Relaxed structures: P4bm Ba2TiSi2O8(100) on Fm-3m SrSe(100)

3 cells of Ba2TiSi2O8(100) on 7 of SrSe(100), with [01-1] along [01-3]; the film is strained by +4.5% and −0.9% in the plane and −0.9% along its normal. The learned potential PET-MAD placed the film on the substrate, for up to three pairs of terminations. DFT then relaxed up to 6 Å on each side of the interface, with the rest of the substrate held and the rest of the film rigid, and the same atoms of each slab alone.

The interface (30 Ba, 120 O, 42 Se, 30 Si, 42 Sr and 15 Ti atoms), relaxed in r2SCAN+rVV10:
279
Lattice="4.4203 8.8405 0 -13.2608 4.4203 0 0 0 53.76" pbc="T T F"
Se 0.001 0.004 7.143
Se -8.84 4.425 7.143
Se -4.42 4.425 7.143
Se 0.001 4.425 7.143
Se -8.84 8.845 7.143
Se -4.42 8.845 7.143
Se 0.001 8.845 7.143
Sr -6.629 2.214 7.224
Sr -2.209 2.214 7.224
Sr -11.049 6.634 7.224
Sr -6.629 6.634 7.224
Sr -2.209 6.634 7.224
Sr 2.212 6.634 7.224
Sr -6.629 11.054 7.224
Se -6.63 2.214 10.287
Se -2.21 2.214 10.287
Sr -13.256 4.425 10.262
Sr -8.835 4.425 10.262
Sr -4.415 4.425 10.262
Sr 0.005 4.425 10.262
Se -11.05 6.634 10.287
Se -6.63 6.634 10.287
Se -2.21 6.634 10.287
Se 2.211 6.634 10.287
Sr -8.835 8.845 10.262
Sr -4.415 8.845 10.262
Sr 0.005 8.845 10.262
Se -6.63 11.054 10.287
Se 0 0 13.398
Sr -6.63 2.21 13.398
Sr -2.21 2.21 13.398
Se -8.841 4.42 13.398
Se -4.42 4.42 13.398
Se 0 4.42 13.398
Sr -11.051 6.63 13.398
Sr -6.63 6.63 13.398
Sr -2.21 6.63 13.398
Sr 2.21 6.63 13.398
Se -8.841 8.841 13.398
Se -4.42 8.841 13.398
Se 0 8.841 13.398
Sr -6.63 11.051 13.398
Sr 0 0 16.523
Se -6.63 2.21 16.523
Se -2.21 2.21 16.523
Sr -8.841 4.42 16.523
Sr -4.42 4.42 16.523
Sr 0 4.42 16.523
Se -11.051 6.63 16.523
Se -6.63 6.63 16.523
Se -2.21 6.63 16.523
Se 2.21 6.63 16.523
Sr -8.841 8.841 16.523
Sr -4.42 8.841 16.523
Sr 0 8.841 16.523
Se -6.63 11.051 16.523
Sr -2.227 2.218 19.637
Se -8.818 4.427 19.585
Se -4.416 4.404 19.636
Sr -2.244 6.583 19.621
Se -0.016 8.819 19.613
Se -4.374 8.862 19.586
Sr -6.618 11.044 19.627
Sr -6.575 2.245 19.663
Se 0.005 4.416 19.653
Sr -11.072 6.636 19.653
Sr -6.558 6.605 19.674
Sr 2.212 6.61 19.714
Se -8.829 8.833 19.691
Se -8.834 13.233 19.677
Sr -8.788 4.476 22.529
Sr -4.439 8.727 22.644
Sr 0.041 8.905 22.597
Se -2.242 2.09 22.667
Sr -0.21 4.346 22.742
Se -2.141 6.736 22.712
Se -6.461 11.049 22.701
Se -6.626 6.538 22.825
Se -10.995 6.718 22.815
Sr -8.716 8.876 22.765
Sr -8.846 13.175 22.874
Se 2.094 6.525 23.082
Se -6.609 2.249 23.294
Sr -4.151 4.479 23.819
O -12.237 4.251 25.036
O -1.73 4.298 24.957
O -4.655 8.584 24.999
Ba -4.513 10.962 25.762
Ba -11.728 6.592 25.936
Ba -1.428 6.7 25.867
O -4.043 6.194 26.133
Si -1.981 3.251 26.155
Si -4.94 7.53 26.151
Si -7.953 12.058 26.236
O -1.034 1.985 26.297
O -3.615 2.917 26.348
O -7.039 10.759 26.333
O -6.532 7.207 26.482
O -9.54 11.723 26.569
Ti -4.737 1.771 27.397
O -1.594 4.23 27.522
O -9.541 5.597 27.527
Ti -7.611 6.076 27.479
Ti 2.624 6.112 27.465
O -4.476 8.46 27.534
O -2.229 10.064 27.544
O -11.86 4.205 27.559
O 0.688 5.668 27.561
O 0.501 9.167 27.625
O -9.832 9.07 27.697
O -6.762 4.65 27.765
Si -10.393 4.389 28.319
Si -0.148 4.44 28.327
Si -3.044 8.821 28.306
O 0.732 3.108 28.409
O -2.139 7.5 28.36
O -5.112 11.883 28.355
Ba -0.912 0.901 28.66
Ba -3.813 5.371 28.731
Ba -6.762 9.73 28.696
O -4.494 2.655 29.035
O -7.455 7.037 29.073
O 2.811 7.039 29.086
O -10.849 4.922 29.786
O -0.649 4.961 29.786
O -3.55 9.336 29.765
Ba -7.426 3.138 30.035
Ba -10.376 7.572 30.042
Ba -0.038 7.58 30.034
O -2.893 1.009 30.483
Si -3.722 2.361 30.466
O -5.816 5.428 30.527
Si -6.66 6.77 30.49
O -8.771 9.85 30.496
Si -9.614 11.195 30.478
O -2.903 3.702 30.876
O -5.849 8.123 30.876
O -8.796 12.543 30.876
O -5.02 2.317 31.494
O -0.291 2.592 31.512
Ti -11.369 4.098 31.532
Ti -1.056 4.098 31.532
O -7.967 6.738 31.494
O 2.347 6.738 31.494
O -3.238 7.012 31.512
Ti -4.002 8.519 31.532
O -6.184 11.433 31.512
O -10.14 5.484 32.195
O 0.174 5.484 32.195
O -2.773 9.904 32.195
O -7.733 4.305 32.57
Si -8.574 5.654 32.599
Si 1.74 5.654 32.599
O -10.68 8.725 32.57
O -0.366 8.725 32.57
Si -1.207 10.074 32.599
Ba -4.782 4.713 32.95
Ba -7.729 9.134 32.95
Ba 2.585 9.134 32.95
O -12.246 4.278 33.282
O -1.932 4.278 33.282
O -4.878 8.698 33.282
O -5.617 2.067 33.996
O -8.564 6.487 33.996
O 1.75 6.487 33.996
Ba -11.417 6.923 34.323
Ba -1.103 6.923 34.323
Ba -4.05 11.344 34.323
O -1.104 2.095 34.706
Si -1.944 3.445 34.678
O -4.05 6.515 34.706
Si -4.891 7.865 34.678
O -6.997 10.935 34.706
Si -7.838 12.285 34.678
O -3.51 3.276 35.082
O -6.457 7.697 35.082
O -9.404 12.117 35.082
Ti -4.737 1.887 35.745
Ti -7.684 6.308 35.745
Ti 2.63 6.308 35.745
O -11.651 4.528 35.782
O -1.337 4.528 35.782
O -6.916 4.803 35.763
O -4.284 8.949 35.782
O -9.863 9.224 35.763
O 0.451 9.224 35.763
O -9.528 5.909 36.403
O 0.785 5.908 36.403
O -2.161 10.329 36.403
O -9.547 3.225 36.836
O 0.766 3.225 36.836
Si -10.368 4.588 36.843
Si -0.054 4.588 36.843
O -2.18 7.646 36.836
Si -3.001 9.009 36.843
Ba -0.752 0.99 37.252
Ba -3.699 5.411 37.252
Ba -6.646 9.831 37.252
O -4.47 2.739 37.484
O -7.417 7.159 37.484
O 2.897 7.159 37.484
O -11.103 4.949 38.248
O -0.789 4.949 38.248
O -3.736 9.369 38.248
Ba -7.381 3.201 38.478
Ba -10.327 7.622 38.478
Ba -0.014 7.622 38.478
O -2.917 1.017 38.896
Si -3.738 2.38 38.889
O -5.864 5.437 38.896
Si -6.685 6.8 38.889
O -8.81 9.857 38.896
Si -9.632 11.22 38.889
O -2.903 3.702 39.332
O -5.849 8.123 39.332
O -8.796 12.543 39.332
O -5.02 2.317 39.95
O -7.967 6.738 39.95
O 2.347 6.738 39.95
O -0.291 2.592 39.968
Ti -11.369 4.098 39.988
Ti -1.056 4.098 39.988
O -3.238 7.012 39.968
Ti -4.002 8.519 39.988
O -6.184 11.433 39.968
O -10.14 5.484 40.651
O 0.174 5.484 40.651
O -2.773 9.904 40.651
O -7.733 4.275 40.921
O -10.679 8.695 40.921
O -0.366 8.695 40.921
Si -8.558 5.622 40.996
Si 1.756 5.622 40.996
Si -1.191 10.042 40.996
Ba -4.673 4.802 41.428
Ba -7.619 9.223 41.428
Ba 2.695 9.223 41.428
O -1.985 4.052 41.785
O -4.932 8.472 41.785
O -7.879 12.892 41.785
O -5.491 2.054 42.399
O -8.438 6.474 42.399
O 1.876 6.474 42.399
Ba -11.248 7.006 42.822
Ba -0.934 7.006 42.822
Ba -3.881 11.426 42.822
O -0.855 2.054 43.251
Si -1.701 3.408 43.266
O -3.802 6.474 43.251
Si -4.648 7.828 43.266
O -6.748 10.895 43.251
Si -7.594 12.248 43.266
O -6.609 4.786 43.67
O -9.556 9.206 43.67
O 0.758 9.206 43.67
Ti -4.534 1.767 43.987
O -3.192 3.212 44.034
Ti -7.481 6.187 43.987
Ti 2.833 6.187 43.987
O -6.139 7.632 44.034
O -9.085 12.053 44.034
O -11.164 4.608 44.057
O -0.85 4.608 44.057
O -3.797 9.028 44.057
O -8.982 5.826 45.055
O 1.331 5.826 45.055
O -1.615 10.247 45.055
O -9.184 3.199 45.171
O 1.13 3.199 45.171
O -1.817 7.619 45.171
Si -10.01 4.555 45.37
Si 0.304 4.555 45.37
Si -2.643 8.975 45.37
Ba 0.065 1.136 45.854
Ba -2.881 5.556 45.854
Ba -5.828 9.976 45.854
O -10.998 4.624 46.612
O -0.684 4.624 46.612
O -3.631 9.044 46.612

The strained slab of P4bm Ba2TiSi2O8(100) alone (30 Ba, 120 O, 30 Si and 15 Ti atoms), relaxed in r2SCAN+rVV10:
195
Lattice="4.4203 8.8405 0 -13.2608 4.4203 0 0 0 35.84" pbc="T T F"
O -11.933 4.075 7.094
O -1.619 4.075 7.094
O -4.566 8.495 7.094
Ba -11.955 6.421 7.878
Ba -1.641 6.421 7.878
Ba -4.588 10.841 7.878
Si -1.977 3.12 8.315
Si -4.924 7.541 8.315
Si -7.871 11.961 8.315
O -1.084 1.805 8.5
O -4.03 6.225 8.5
O -6.977 10.645 8.5
O -3.586 2.768 8.572
O -6.532 7.188 8.572
O -9.479 11.608 8.572
Ti -4.677 1.681 9.623
Ti -7.624 6.102 9.623
Ti 2.69 6.102 9.623
O -11.868 4.146 9.66
O -1.554 4.146 9.66
O -9.565 5.627 9.654
O 0.749 5.627 9.654
O -4.501 8.566 9.66
O -2.198 10.047 9.654
O -6.809 4.663 9.917
O -9.756 9.083 9.917
O 0.558 9.083 9.917
O 0.803 3.053 10.439
Si -10.396 4.389 10.417
Si -0.082 4.389 10.417
O -2.143 7.473 10.439
Si -3.028 8.809 10.417
O -5.09 11.894 10.439
Ba -0.824 0.918 10.925
Ba -3.771 5.338 10.925
Ba -6.717 9.758 10.925
O -4.479 2.634 11.218
O -7.425 7.054 11.218
O 2.888 7.054 11.218
O -10.862 4.887 11.902
O -0.548 4.887 11.902
O -3.495 9.307 11.902
Ba -7.395 3.126 12.152
Ba -10.342 7.546 12.152
Ba -0.028 7.546 12.152
Si -3.685 2.334 12.629
Si -6.632 6.754 12.629
Si -9.579 11.175 12.629
O -2.85 0.987 12.666
O -5.797 5.408 12.666
O -8.743 9.828 12.666
O -2.867 3.68 13.022
O -5.813 8.1 13.022
O -8.76 12.521 13.022
O -4.984 2.295 13.64
O -7.931 6.716 13.64
O 2.383 6.716 13.64
O -0.255 2.57 13.658
Ti -11.333 4.076 13.678
Ti -1.02 4.076 13.678
O -3.202 6.99 13.658
Ti -3.966 8.497 13.678
O -6.149 11.411 13.658
O -10.104 5.462 14.34
O 0.21 5.462 14.34
O -2.737 9.882 14.34
O -7.697 4.282 14.716
Si -8.538 5.632 14.744
Si 1.776 5.632 14.744
O -10.644 8.703 14.716
O -0.33 8.703 14.716
Si -1.171 10.052 14.744
Ba -4.746 4.691 15.095
Ba -7.693 9.112 15.095
Ba 2.621 9.112 15.095
O -12.21 4.256 15.427
O -1.896 4.256 15.427
O -4.842 8.676 15.427
O -5.581 2.045 16.142
O -8.528 6.465 16.142
O 1.786 6.465 16.142
Ba -11.381 6.901 16.469
Ba -1.067 6.901 16.469
Ba -4.014 11.321 16.469
Si -1.908 3.422 16.824
Si -4.855 7.843 16.824
Si -7.802 12.263 16.824
O -1.068 2.073 16.852
O -4.014 6.493 16.852
O -6.961 10.913 16.852
O -3.474 3.254 17.228
O -6.421 7.674 17.228
O -9.368 12.095 17.228
Ti -4.701 1.865 17.89
O -11.615 4.506 17.928
O -1.301 4.506 17.928
O -6.88 4.781 17.908
Ti -7.648 6.286 17.89
Ti 2.666 6.286 17.89
O -4.248 8.927 17.928
O -9.827 9.202 17.908
O 0.487 9.202 17.908
O -9.492 5.886 18.549
O 0.821 5.886 18.549
O -2.125 10.307 18.549
O -9.511 3.203 18.982
O 0.802 3.203 18.982
Si -10.332 4.566 18.989
Si -0.018 4.566 18.989
O -2.144 7.623 18.982
Si -2.965 8.987 18.989
Ba -0.716 0.968 19.398
Ba -3.663 5.389 19.398
Ba -6.61 9.809 19.398
O -4.434 2.717 19.63
O -7.381 7.137 19.63
O 2.933 7.137 19.63
O -11.067 4.927 20.394
O -0.753 4.927 20.394
O -3.7 9.347 20.394
Ba -7.345 3.179 20.624
Ba -10.291 7.599 20.624
Ba 0.022 7.599 20.624
O -2.881 0.995 21.042
Si -3.702 2.358 21.035
O -5.828 5.415 21.042
Si -6.649 6.778 21.035
O -8.774 9.835 21.042
Si -9.596 11.198 21.035
O -2.867 3.68 21.477
O -5.813 8.1 21.477
O -8.76 12.521 21.477
O -4.984 2.295 22.096
O -0.255 2.57 22.114
Ti -11.333 4.076 22.133
Ti -1.02 4.076 22.133
O -7.931 6.716 22.096
O 2.383 6.716 22.096
O -3.202 6.99 22.114
Ti -3.966 8.497 22.133
O -6.149 11.411 22.114
O -10.104 5.462 22.796
O 0.21 5.462 22.796
O -2.737 9.882 22.796
O -7.697 4.253 23.067
Si -8.522 5.6 23.142
Si 1.792 5.6 23.142
O -10.643 8.673 23.067
O -0.33 8.673 23.067
Si -1.155 10.02 23.142
Ba -4.637 4.78 23.574
Ba -7.583 9.2 23.574
Ba 2.731 9.2 23.574
O -1.949 4.03 23.931
O -4.896 8.45 23.931
O -7.843 12.87 23.931
O -5.455 2.032 24.545
O -8.402 6.452 24.545
O 1.912 6.452 24.545
Ba -11.212 6.984 24.968
Ba -0.898 6.984 24.968
Ba -3.844 11.404 24.968
O -0.819 2.032 25.397
Si -1.665 3.386 25.412
O -3.766 6.452 25.397
Si -4.612 7.806 25.412
O -6.713 10.873 25.397
Si -7.558 12.226 25.412
O -6.573 4.764 25.816
O -9.52 9.184 25.816
O 0.794 9.184 25.816
Ti -4.498 1.745 26.133
Ti -7.445 6.165 26.133
Ti 2.869 6.165 26.133
O -3.156 3.19 26.18
O -11.128 4.586 26.203
O -0.814 4.586 26.203
O -6.103 7.61 26.18
O -3.761 9.006 26.203
O -9.049 12.03 26.18
O -8.946 5.804 27.201
O 1.367 5.804 27.201
O -1.579 10.225 27.201
O -9.148 3.177 27.317
O 1.166 3.177 27.317
O -1.781 7.597 27.317
Si -9.974 4.533 27.516
Si 0.34 4.533 27.516
Si -2.607 8.953 27.516
Ba 0.101 1.114 28
Ba -2.845 5.534 28
Ba -5.792 9.954 28
O -10.962 4.602 28.758
O -0.648 4.602 28.758
O -3.595 9.022 28.758
